Relaxed surfaces of TaNiAs (Pnma)

Miller indices refer to the conventional cell with roughly a = 6.3 Å, b = 3.7 Å, c = 7.3 Å. A slab's termination, or an adsorbate's site, needn't be the most stable one. Unless it was free, the lattice is the bulk crystal's, which may come from another functional.

A (210) slab (12 As, 12 Ni and 12 Ta atoms), relaxed in RPBE with the first 12 atoms held:
36
Lattice="7.4085 0 0 0 9.7908 0 0 0 21.3444" pbc="T T F"
As 0.896 3.323 9.869
As 2.808 8.218 9.869
Ta 1.187 0.635 10.149
Ta 2.517 5.531 10.149
Ni 3.136 2.791 10.489
Ni 0.568 7.687 10.489
Ni 4.273 0.029 10.856
Ni 6.84 4.924 10.856
Ta 6.221 2.185 11.196
Ta 4.891 7.08 11.196
As 4.601 4.393 11.475
As 6.512 9.288 11.475
As 0.958 0.498 7.253
As 2.747 5.393 7.253
Ta 2.423 2.782 7.981
Ta 1.281 7.677 7.981
Ni 3.141 0.088 8.245
Ni 0.563 4.984 8.245
Ni 6.988 2.138 8.391
Ni 4.125 7.034 8.391
As 4.718 1.724 8.675
As 6.395 6.62 8.675
Ta 4.802 4.41 8.867
Ta 6.311 9.305 8.867
Ta 1.098 3.306 12.477
Ta 2.606 8.201 12.477
As 2.691 1.096 12.669
As 1.013 5.992 12.669
Ni 0.421 0.682 12.953
Ni 3.283 5.577 12.953
Ni 4.268 2.732 13.099
Ni 6.845 7.628 13.099
Ta 4.985 0.038 13.364
Ta 6.128 4.934 13.364
As 6.451 2.322 14.091
As 4.662 7.218 14.091

A (210) slab with C added as an adsorbate (12 As, 1 C, 12 Ni and 12 Ta atoms), relaxed in RPBE with the first 18 atoms held:
37
Lattice="7.4085 0 0 0 9.7908 0 0 0 21.3444" pbc="T T F"
As 0.958 0.498 6.003
As 2.747 5.393 6.003
Ta 2.423 2.782 6.731
Ta 1.281 7.677 6.731
Ni 3.141 0.088 6.995
Ni 0.563 4.984 6.995
Ni 6.988 2.138 7.141
Ni 4.125 7.034 7.141
As 4.718 1.724 7.425
As 6.395 6.62 7.425
Ta 4.802 4.41 7.617
Ta 6.311 9.305 7.617
As 0.896 3.323 8.619
As 2.808 8.218 8.619
Ta 1.187 0.635 8.899
Ta 2.517 5.531 8.899
Ni 3.136 2.791 9.239
Ni 0.568 7.687 9.239
Ni 4.182 0.291 9.543
Ni 7.04 5.21 9.512
Ta 6.135 2.348 9.917
Ta 4.941 7.175 9.858
As 4.612 4.5 10.141
As 6.46 9.369 10.174
Ta 1.151 3.453 11.224
Ta 2.57 8.298 11.196
As 2.75 1.159 11.328
As 0.979 6.111 11.437
Ni 0.466 0.79 11.604
Ni 3.24 5.641 11.654
Ni 6.869 7.799 11.821
Ni 3.82 3.13 11.897
Ta 5.305 0.895 12.14
C 6.86 2.486 12.085
Ta 6.087 4.912 12.081
As 4.652 7.379 12.628
As 5.488 2.967 13.704

A (210) slab with C added as an adsorbate (12 As, 1 C, 12 Ni and 12 Ta atoms), relaxed in RPBE with the first 18 atoms held:
37
Lattice="7.4085 0 0 0 9.7908 0 0 0 21.3444" pbc="T T F"
As 0.958 0.498 6.003
As 2.747 5.393 6.003
Ta 2.423 2.782 6.731
Ta 1.281 7.677 6.731
Ni 3.141 0.088 6.995
Ni 0.563 4.984 6.995
Ni 6.988 2.138 7.141
Ni 4.125 7.034 7.141
As 4.718 1.724 7.425
As 6.395 6.62 7.425
Ta 4.802 4.41 7.617
Ta 6.311 9.305 7.617
As 0.896 3.323 8.619
As 2.808 8.218 8.619
Ta 1.187 0.635 8.899
Ta 2.517 5.531 8.899
Ni 3.136 2.791 9.239
Ni 0.568 7.687 9.239
Ni 4.213 0.252 9.504
Ni 7.034 5.243 9.502
Ta 4.972 7.141 9.821
Ta 6.128 2.326 9.862
As 4.624 4.442 10.097
As 6.564 9.358 10.246
Ta 1.266 3.65 11.196
As 2.69 1.241 11.28
Ta 2.919 8.224 11.337
As 0.919 6.379 11.433
Ni 0.409 1.086 11.564
Ni 3.185 5.511 11.623
Ni 4.065 3.083 11.898
Ta 5.978 5.27 11.998
Ta 5.084 0.618 12.066
C 4.566 6.923 12.06
Ni 6.346 7.867 12.093
As 6.509 2.725 12.742
As 4.46 8.378 13.589

A (210) slab (12 As, 12 Ni and 12 Ta atoms), relaxed in RPBE with the first 18 atoms held:
36
Lattice="7.4085 0 0 0 9.7908 0 0 0 21.3444" pbc="T T F"
As 0.958 0.498 6.003
As 2.747 5.393 6.003
Ta 2.423 2.782 6.731
Ta 1.281 7.677 6.731
Ni 3.141 0.088 6.995
Ni 0.563 4.984 6.995
Ni 6.988 2.138 7.141
Ni 4.125 7.034 7.141
As 4.718 1.724 7.425
As 6.395 6.62 7.425
Ta 4.802 4.41 7.617
Ta 6.311 9.305 7.617
As 0.896 3.323 8.619
As 2.808 8.218 8.619
Ta 1.187 0.635 8.899
Ta 2.517 5.531 8.899
Ni 3.136 2.791 9.239
Ni 0.568 7.687 9.239
Ni 4.129 0.325 9.475
Ni 6.983 5.223 9.472
Ta 6.162 2.328 9.905
Ta 4.949 7.215 9.907
As 4.551 4.457 10.165
As 6.548 9.354 10.16
Ta 1.065 3.416 11.198
Ta 2.63 8.315 11.199
As 2.626 1.198 11.439
As 1.06 6.098 11.427
Ni 0.352 0.805 11.666
Ni 3.331 5.708 11.66
Ni 4.229 2.81 11.829
Ni 6.88 7.726 11.835
Ta 4.96 0.135 11.99
Ta 6.143 5.044 11.982
As 6.414 2.448 12.801
As 4.693 7.333 12.802

A (112) slab with C added as an adsorbate (12 As, 1 C, 12 Ni and 12 Ta atoms), relaxed in RPBE with the first 18 atoms held:
37
Lattice="7.3783 0 0 -3.6358 9.8034 0 0 0 21.0108" pbc="T T F"
As 2.029 2.003 6.193
As -0.915 4.426 6.152
Ni 0.391 6.35 6.525
As 2.679 5.949 6.653
Ni -2.459 9.488 6.652
Ta 4 3.695 6.801
Ta 2.337 8.601 6.948
Ni 4.214 0.918 6.952
As -0.327 8.511 7.02
Ta -0.532 1.825 7.109
Ta -2.253 6.642 7.203
Ni 1.329 4.025 7.47
Ni -1.312 4.451 8.626
As -3.383 9.698 8.729
As 4.877 2.39 8.768
Ta 2.247 1.766 9.044
Ta 0.614 6.597 9.125
Ni 3.313 7.443 9.094
Ni -1.218 8.806 9.199
Ta 1.35 9.506 9.421
Ta 3.359 4.656 9.499
As 0.764 4 9.72
As -1.991 6.496 9.753
Ni -0.49 1.908 9.909
Ni 4.232 2.212 11.032
Ta -2.958 9.519 11.279
Ta -1.33 4.344 11.41
As 2.394 7.594 11.413
Ni 1.172 5.491 11.644
Ta -0.35 7.793 11.57
Ta 1.655 2.535 11.673
Ni 4.59 6.609 11.945
Ni 1.602 9.749 11.986
As 3.499 4.334 12.288
As 6.569 1.826 12.392
C -0.684 5.954 12.44
As 2.97 0.466 12.48
